Relaxed crystal structures

Au2Si3Bi (P63/mmc), relaxed in r2SCAN:
{"group": "P6_3/mmc", "cell": {"a": 3.489, "c": 23.529}, "sites": [["Au", "4e", 0, 0, 0.1221], ["Si", "2c", "1/3", "2/3", 0.25], ["Si", "4f", "1/3", "2/3", 0.6897], ["Bi", "2a", 0, 0, 0]]}

Au2Si3Bi (Cmcm), relaxed in r2SCAN:
{"group": "Cmcm", "cell": {"a": 3.85, "b": 36.299, "c": 3.773}, "sites": [["Si", "4c", 0, 0.019, 0.25], ["Si", "4c", 0, 0.5565, 0.25], ["Si", "4c", 0, 0.4055, 0.25], ["Au", "4c", 0, 0.866, 0.25], ["Au", "4c", 0, 0.661, 0.25], ["Bi", "4c", 0, 0.2168, 0.25]]}

Au2Si3Bi (Pmma), relaxed in r2SCAN:
{"group": "Pmma", "cell": {"a": 3.912, "b": 3.901, "c": 101.955}, "sites": [["Si", "2e", 0.25, 0, 0.0066], ["Si", "2f", 0.25, 0.5, 0.0198], ["Si", "2f", 0.75, 0.5, 0.033], ["Si", "2e", 0.75, 0, 0.0462], ["Si", "2e", 0.25, 0, 0.0594], ["Si", "2f", 0.25, 0.5, 0.0726], ["Si", "2f", 0.75, 0.5, 0.0858], ["Si", "2e", 0.75, 0, 0.0991], ["Si", "2e", 0.25, 0, 0.1122], ["Si", "2f", 0.25, 0.5, 0.1255], ["Si", "2f", 0.75, 0.5, 0.1387], ["Si", "2e", 0.75, 0, 0.1519], ["Si", "2e", 0.25, 0, 0.1651], ["Si", "2f", 0.25, 0.5, 0.1783], ["Si", "2f", 0.75, 0.5, 0.1915], ["Si", "2e", 0.75, 0, 0.2047], ["Si", "2e", 0.25, 0, 0.2179], ["Si", "2f", 0.25, 0.5, 0.2311], ["Au", "2f", 0.75, 0.5, 0.2449], ["Au", "2e", 0.25, 0, 0.2529], ["Bi", "2e", 0.75, 0, 0.2731], ["Bi", "2f", 0.25, 0.5, 0.2933], ["Au", "2e", 0.25, 0, 0.316], ["Au", "2f", 0.75, 0.5, 0.3148], ["Au", "2f", 0.25, 0.5, 0.3377], ["Au", "2e", 0.75, 0, 0.3385], ["Bi", "2e", 0.25, 0, 0.3603], ["Bi", "2f", 0.75, 0.5, 0.3801], ["Au", "2f", 0.25, 0.5, 0.402], ["Au", "2e", 0.75, 0, 0.4026], ["Au", "2e", 0.25, 0, 0.4254], ["Au", "2f", 0.75, 0.5, 0.4245], ["Bi", "2e", 0.75, 0, 0.4473], ["Bi", "2f", 0.25, 0.5, 0.4664], ["Au", "2e", 0.25, 0, 0.4883], ["Au", "2f", 0.75, 0.5, 0.4891]]}

Au2Bi (Fd-3m), no spin, relaxed in r2SCAN:
{"group": "Fd-3m", "origin": 2, "cell": {"a": 8.026}, "sites": [["Bi", "8a", 0.125, 0.125, 0.125], ["Au", "16d", 0.5, 0.5, 0.5]]}

AuSi (Cmcm), no spin, relaxed in r2SCAN:
{"group": "Cmcm", "cell": {"a": 3.719, "b": 10.97, "c": 3.808}, "sites": [["Si", "4c", 0, 0.0622, 0.25], ["Au", "4c", 0, 0.6991, 0.25]]}

Au4Si (I-42m), no spin, relaxed in r2SCAN:
{"group": "I-42m", "cell": {"a": 5.709, "c": 5.532}, "sites": [["Si", "2a", 0, 0, 0], ["Au", "8i", 0.2045, 0.2045, 0.3379]]}

Au2Si3Bi (P-1), relaxed in r2SCAN:
{"group": "P-1", "cell": {"a": 5.377, "b": 5.398, "c": 55.128, "alpha": 90.7, "beta": 87.87, "gamma": 90.5}, "sites": [["Si", "2i", 0.1203, 0.127, 0.0125], ["Si", "2i", 0.6202, 0.6261, 0.0125], ["Si", "2i", 0.3608, 0.8797, 0.0372], ["Si", "2i", 0.8608, 0.3793, 0.0373], ["Si", "2i", 0.1011, 0.6338, 0.0623], ["Si", "2i", 0.6016, 0.1313, 0.0623], ["Si", "2i", 0.3419, 0.3856, 0.0869], ["Si", "2i", 0.8419, 0.8855, 0.0873], ["Si", "2i", 0.0829, 0.1417, 0.1121], ["Si", "2i", 0.5819, 0.6354, 0.1121], ["Si", "2i", 0.3233, 0.8915, 0.1365], ["Si", "2i", 0.8227, 0.3916, 0.1373], ["Si", "2i", 0.0609, 0.6533, 0.1619], ["Si", "2i", 0.5659, 0.1359, 0.162], ["Si", "2i", 0.305, 0.3978, 0.1848], ["Si", "2i", 0.8037, 0.8979, 0.1882], ["Au", "2i", 0.029, 0.1941, 0.2135], ["Au", "2i", 0.5571, 0.61, 0.2135], ["Au", "2i", 0.0282, 0.7131, 0.2335], ["Au", "2i", 0.5462, 0.0946, 0.2342], ["Si", "2i", 0.2757, 0.4046, 0.2519], ["Au", "2i", -0.0468, 0.1106, 0.269], ["Au", "2i", 0.5942, 0.6948, 0.2682], ["Au", "2i", 0.0732, 0.5989, 0.2909], ["Au", "2i", 0.4542, 0.2093, 0.2906], ["Si", "2i", 0.7514, 0.8994, 0.3066], ["Au", "2i", 0.0511, 0.2043, 0.3264], ["Au", "2i", 0.4507, 0.5979, 0.3271], ["Au", "2i", -0.0482, 0.7135, 0.344], ["Au", "2i", 0.5408, 0.0915, 0.3437], ["Bi", "2i", 0.2305, 0.9666, 0.384], ["Bi", "2i", 0.8175, 0.3531, 0.3781], ["Bi", "2i", 0.388, 0.3843, 0.4243], ["Bi", "2i", 0.9173, 0.7056, 0.4364], ["Bi", "2i", 0.3029, 1.0194, 0.4668], ["Bi", "2i", 0.8601, 0.3457, 0.481]]}

Au2Si3Bi (P-1), relaxed in r2SCAN:
{"group": "P-1", "cell": {"a": 5.445, "b": 5.427, "c": 52.541, "alpha": 91.06, "beta": 95.03, "gamma": 89.76}, "sites": [["Si", "2i", 0.136, 0.1272, 0.013], ["Si", "2i", 0.636, 0.6274, 0.013], ["Si", "2i", 0.4079, 0.8816, 0.0391], ["Si", "2i", 0.9081, 0.3821, 0.0391], ["Si", "2i", 0.1801, 0.6364, 0.0651], ["Si", "2i", 0.6798, 0.1365, 0.065], ["Si", "2i", 0.4523, 0.3904, 0.0912], ["Si", "2i", 0.9517, 0.8917, 0.0911], ["Si", "2i", 0.2237, 0.1454, 0.1172], ["Si", "2i", 0.724, 0.6458, 0.1171], ["Si", "2i", 0.4951, 0.8983, 0.1432], ["Si", "2i", 0.9967, 0.402, 0.1432], ["Si", "2i", 0.269, 0.6543, 0.1696], ["Si", "2i", 0.7667, 0.1551, 0.1687], ["Si", "2i", 0.5415, 0.4046, 0.1956], ["Si", "2i", 1.0366, 0.9121, 0.1952], ["Si", "2i", 0.3121, 0.1589, 0.2219], ["Si", "2i", 0.8096, 0.6648, 0.2211], ["Au", "2i", 0.559, 0.8843, 0.2492], ["Au", "2i", 1.1572, 0.4974, 0.2469], ["Au", "2i", 0.6802, 0.3892, 0.269], ["Au", "2i", 1.0783, 1.0159, 0.2639], ["Bi", "2i", 0.3544, 0.6954, 0.2997], ["Au", "2i", 0.8596, 0.5065, 0.3202], ["Au", "2i", 0.7949, 1.0091, 0.3065], ["Bi", "2i", 0.2971, 0.1883, 0.3353], ["Au", "2i", 0.5875, 0.7085, 0.3598], ["Au", "2i", 1.0848, 0.7875, 0.3613], ["Bi", "2i", 0.8245, 0.2455, 0.3785], ["Au", "2i", 0.3198, 0.4515, 0.397], ["Au", "2i", 0.4191, 0.9552, 0.4032], ["Bi", "2i", 0.9526, 0.7431, 0.4244], ["Au", "2i", 0.6788, 0.2948, 0.4367], ["Au", "2i", 1.1903, 0.256, 0.4464], ["Bi", "2i", 0.459, 0.7844, 0.4615], ["Bi", "2i", -0.1247, 0.2482, 0.4894]]}

Au2Si3Bi (P1), relaxed in r2SCAN:
{"group": "P1", "cell": {"a": 3.925, "b": 3.943, "c": 110.471, "alpha": 89.37, "beta": 90, "gamma": 90}, "sites": [["Si", "1a", 0, 0, 0], ["Si", "1a", -0.0003, 0.4963, 0.0119], ["Si", "1a", 0.4996, 0.4947, 0.0241], ["Si", "1a", 0.4994, -0.0091, 0.0361], ["Si", "1a", -0.0006, -0.0127, 0.0483], ["Si", "1a", -0.0008, 0.4836, 0.0604], ["Si", "1a", 0.4992, 0.4799, 0.0725], ["Si", "1a", 0.499, -0.0238, 0.0846], ["Si", "1a", -0.001, -0.0276, 0.0968], ["Si", "1a", -0.0011, 0.4687, 0.1089], ["Si", "1a", 0.4988, 0.465, 0.121], ["Si", "1a", 0.4988, -0.0387, 0.1331], ["Si", "1a", -0.0013, -0.0424, 0.1452], ["Si", "1a", -0.0013, 0.4538, 0.1573], ["Si", "1a", 0.4987, 0.4501, 0.1695], ["Si", "1a", 0.4986, -0.0536, 0.1816], ["Si", "1a", -0.0014, -0.0573, 0.1937], ["Si", "1a", -0.0014, 0.439, 0.2058], ["Si", "1a", 0.4986, 0.4353, 0.218], ["Si", "1a", 0.4986, -0.0684, 0.2301], ["Si", "1a", -0.0014, -0.0722, 0.2422], ["Si", "1a", -0.0014, 0.4241, 0.2543], ["Si", "1a", 0.4986, 0.4204, 0.2665], ["Si", "1a", 0.4987, -0.0833, 0.2786], ["Si", "1a", -0.0013, -0.087, 0.2907], ["Si", "1a", -0.0013, 0.4093, 0.3028], ["Si", "1a", 0.4987, 0.4056, 0.3149], ["Si", "1a", 0.4988, -0.0981, 0.327], ["Si", "1a", -0.0012, -0.1018, 0.3392], ["Si", "1a", -0.0012, 0.3945, 0.3513], ["Si", "1a", 0.4988, 0.3909, 0.3634], ["Si", "1a", 0.4989, -0.1128, 0.3755], ["Si", "1a", -0.0011, -0.1165, 0.3877], ["Si", "1a", -0.001, 0.3798, 0.3998], ["Si", "1a", 0.499, 0.3761, 0.4119], ["Si", "1a", 0.4991, -0.1276, 0.424], ["Si", "1a", -0.0009, -0.1312, 0.4361], ["Si", "1a", -0.0007, 0.3651, 0.4482], ["Si", "1a", 0.4993, 0.3615, 0.4605], ["Au", "1a", 0.4971, -0.1424, 0.4731], ["Au", "1a", -0.0027, 0.3559, 0.4791], ["Au", "1a", -0.003, -0.15, 0.4982], ["Au", "1a", 0.497, 0.3502, 0.4976], ["Au", "1a", 0.4969, -0.1561, 0.5181], ["Au", "1a", -0.0032, 0.3439, 0.518], ["Au", "1a", -0.0034, -0.1623, 0.5381], ["Au", "1a", 0.4966, 0.3376, 0.5382], ["Au", "1a", 0.4964, -0.1686, 0.5583], ["Au", "1a", -0.0036, 0.3314, 0.5584], ["Au", "1a", -0.0038, -0.1748, 0.5784], ["Au", "1a", 0.4962, 0.3252, 0.5785], ["Au", "1a", 0.4961, -0.1809, 0.5986], ["Au", "1a", -0.0039, 0.3191, 0.5987], ["Au", "1a", -0.004, -0.1871, 0.6187], ["Au", "1a", 0.496, 0.3129, 0.6188], ["Au", "1a", 0.496, -0.1932, 0.6389], ["Au", "1a", -0.004, 0.3068, 0.639], ["Au", "1a", -0.0039, -0.1993, 0.6591], ["Au", "1a", 0.4961, 0.3007, 0.6591], ["Au", "1a", 0.4961, -0.2054, 0.6792], ["Au", "1a", -0.0039, 0.2947, 0.6791], ["Au", "1a", -0.0039, -0.2115, 0.6995], ["Au", "1a", 0.496, 0.2885, 0.6997], ["Bi", "1a", 0.4955, -0.2181, 0.7209], ["Bi", "1a", -0.0033, 0.2772, 0.7366], ["Bi", "1a", 0.0115, 0.7689, 0.7613], ["Bi", "1a", 0.5133, 0.2648, 0.7757], ["Bi", "1a", 0.5215, 0.7549, 0.8013], ["Bi", "1a", 0.0221, 0.2514, 0.8154], ["Bi", "1a", 1.024, 0.7372, 0.8412], ["Bi", "1a", 0.524, 0.2354, 0.8553], ["Bi", "1a", 0.5226, 0.7123, 0.8812], ["Bi", "1a", 0.0221, 0.2162, 0.8952], ["Bi", "1a", 0.0169, 0.6714, 0.9213], ["Bi", "1a", 0.5154, 1.1889, 0.9355], ["Bi", "1a", 0.5006, 0.5957, 0.9615], ["Au", "1a", 0.0003, 0.1277, 0.9708], ["Au", "1a", 0.5001, 0.0121, 0.9877]]}

Au2Si3Bi (P21/m), relaxed in r2SCAN:
{"group": "P2_1/m", "cell": {"a": 7.809, "b": 3.77, "c": 8.928, "beta": 93.65}, "sites": [["Si", "2e", 0.2652, 0.25, 0.074], ["Si", "2e", 0.7374, 0.25, 0.0804], ["Si", "2e", 0.0136, 0.25, 0.2085], ["Au", "2e", 0.5108, 0.25, 0.2536], ["Au", "2e", 0.0403, 0.75, 0.3807], ["Bi", "2e", 0.679, 0.75, 0.4796]]}

Au2Si3Bi (P1), relaxed in r2SCAN:
{"group": "P1", "cell": {"a": 5.382, "b": 5.383, "c": 55.285, "alpha": 91.76, "beta": 92.77, "gamma": 89.75}, "sites": [["Si", "1a", 0, 0, 0], ["Si", "1a", 0.5023, 0.4975, 0], ["Si", "1a", 0.2611, 0.26, 0.0248], ["Si", "1a", 0.7668, 0.7545, 0.0248], ["Si", "1a", 0.0261, 0.5147, 0.0502], ["Si", "1a", 0.5266, 0.0153, 0.0494], ["Si", "1a", 0.2899, 0.7741, 0.0746], ["Si", "1a", 0.7874, 0.2715, 0.0746], ["Si", "1a", 0.0512, 0.0305, 0.0995], ["Si", "1a", 0.5509, 0.5307, 0.0995], ["Si", "1a", 0.3128, 0.2888, 0.1243], ["Si", "1a", 0.8138, 0.7879, 0.1243], ["Si", "1a", 0.0757, 0.5462, 0.1493], ["Si", "1a", 0.5757, 0.0462, 0.1492], ["Si", "1a", 0.3381, 0.8042, 0.174], ["Si", "1a", 0.8378, 0.3038, 0.174], ["Si", "1a", 0.1003, 0.0618, 0.1989], ["Si", "1a", 0.6003, 0.5618, 0.199], ["Si", "1a", 0.3625, 0.3196, 0.2238], ["Si", "1a", 0.8627, 0.8195, 0.2238], ["Si", "1a", 0.125, 0.5774, 0.2487], ["Si", "1a", 0.6249, 0.0774, 0.2487], ["Si", "1a", 0.3873, 0.8351, 0.2735], ["Si", "1a", 0.8872, 0.3352, 0.2735], ["Si", "1a", 0.1495, 0.0931, 0.2984], ["Si", "1a", 0.6497, 0.5929, 0.2984], ["Si", "1a", 0.4118, 0.3506, 0.3232], ["Si", "1a", 0.9119, 0.8509, 0.3232], ["Si", "1a", 0.1746, 0.6089, 0.3481], ["Si", "1a", 0.6738, 0.1082, 0.3481], ["Si", "1a", 0.4361, 0.8666, 0.3731], ["Si", "1a", 0.9364, 0.3666, 0.3728], ["Si", "1a", 0.1975, 0.1252, 0.3975], ["Si", "1a", 0.6994, 0.6234, 0.3975], ["Au", "1a", 0.4633, 0.3804, 0.4231], ["Au", "1a", 0.9608, 0.8825, 0.4232], ["Au", "1a", 0.1966, 1.1759, 0.4584], ["Au", "1a", 0.7878, 0.584, 0.4576], ["Bi", "1a", 0.281, 0.674, 0.4794], ["Bi", "1a", 0.7159, 0.1067, 0.4793], ["Bi", "1a", 1.0016, 0.8473, 0.5312], ["Bi", "1a", 0.5967, 0.445, 0.5318], ["Au", "1a", 0.2858, 0.6035, 0.5689], ["Au", "1a", 0.901, 0.2073, 0.5679], ["Au", "1a", 0.4098, 0.1066, 0.586], ["Au", "1a", 0.7949, 0.7123, 0.587], ["Si", "1a", 0.1111, 0.4051, 0.6054], ["Au", "1a", 0.417, 0.7419, 0.6229], ["Au", "1a", 0.8195, 0.1052, 0.6237], ["Au", "1a", 0.3479, 0.2658, 0.6431], ["Au", "1a", 0.9051, 0.5988, 0.6417], ["Bi", "1a", 1.2308, -0.1207, 0.6731], ["Bi", "1a", 0.6407, 0.4766, 0.684], ["Bi", "1a", 0.2753, 0.3918, 0.7303], ["Bi", "1a", 0.8602, 0.9913, 0.7195], ["Au", "1a", 0.0761, 0.2741, 0.781], ["Au", "1a", 0.678, 0.6355, 0.7808], ["Au", "1a", 0.1389, 0.7864, 0.7609], ["Au", "1a", 0.585, 0.1137, 0.7616], ["Si", "1a", 0.3828, -0.0526, 0.7981], ["Au", "1a", 0.2164, 0.1628, 0.8354], ["Au", "1a", 0.5935, 0.7648, 0.8358], ["Au", "1a", 0.0864, 0.657, 0.8179], ["Au", "1a", 0.6999, 0.2564, 0.8168], ["Bi", "1a", 1.3697, 0.5026, 0.8727], ["Bi", "1a", 0.9619, 0.9099, 0.8706], ["Bi", "1a", 0.4729, 0.9836, 0.9249], ["Bi", "1a", 0.868, 0.3837, 0.9155], ["Au", "1a", 0.2156, 0.3282, 0.9554], ["Au", "1a", 0.822, 0.7222, 0.9554], ["Au", "1a", 0.314, 0.8161, 0.975], ["Au", "1a", 0.7079, 0.2108, 0.9735]]}

Au2Si3Bi (Cmcm), no spin, relaxed in r2SCAN:
{"group": "Cmcm", "cell": {"a": 3.963, "b": 34.008, "c": 3.965}, "sites": [["Si", "4c", 0, 0.0195, 0.25], ["Si", "4c", 0, 0.5586, 0.25], ["Si", "4c", 0, 0.403, 0.25], ["Au", "4c", 0, 0.8637, 0.25], ["Au", "4c", 0, 0.3064, 0.25], ["Bi", "4c", 0, 0.2162, 0.25]]}

Au2Si3Bi (C2/m), relaxed in r2SCAN:
{"group": "C2/m", "cell": {"a": 12.882, "b": 3.86, "c": 41.67, "beta": 96.77}, "sites": [["Au", "4i", 0.0041, 0, 0.2649], ["Au", "4i", 0.099, 0, 0.486], ["Au", "4i", 0.1746, 0, 0.6419], ["Au", "4i", 0.1865, 0, 0.7098], ["Au", "4i", 0.2985, 0, 0.4072], ["Au", "4i", 0.3567, 0, 0.7577], ["Au", "4i", 0.3632, 0, 0.6129], ["Au", "4i", 0.4406, 0, 0.4652], ["Si", "4i", 0.0471, 0, 0.8863], ["Si", "4i", 0.0636, 0, 0.1632], ["Si", "4i", 0.0887, 0, 0.995], ["Si", "4i", 0.173, 0, 0.768], ["Si", "4i", 0.1993, 0, 0.0444], ["Si", "4i", 0.2246, 0, 0.8766], ["Si", "4i", 0.24, 0, 0.1529], ["Si", "4i", 0.3353, 0, 0.9259], ["Si", "4i", 0.3526, 0, 0.2019], ["Si", "4i", 0.3768, 0, 0.0346], ["Si", "4i", 0.4694, 0, 0.8072], ["Si", "4i", 0.4874, 0, 0.084], ["Bi", "4i", -0.0075, 0, 0.4125], ["Bi", "4i", 0.1758, 0, 0.3167], ["Bi", "4i", 0.2643, 0, 0.5408], ["Bi", "4i", 0.4684, 0, 0.332]]}
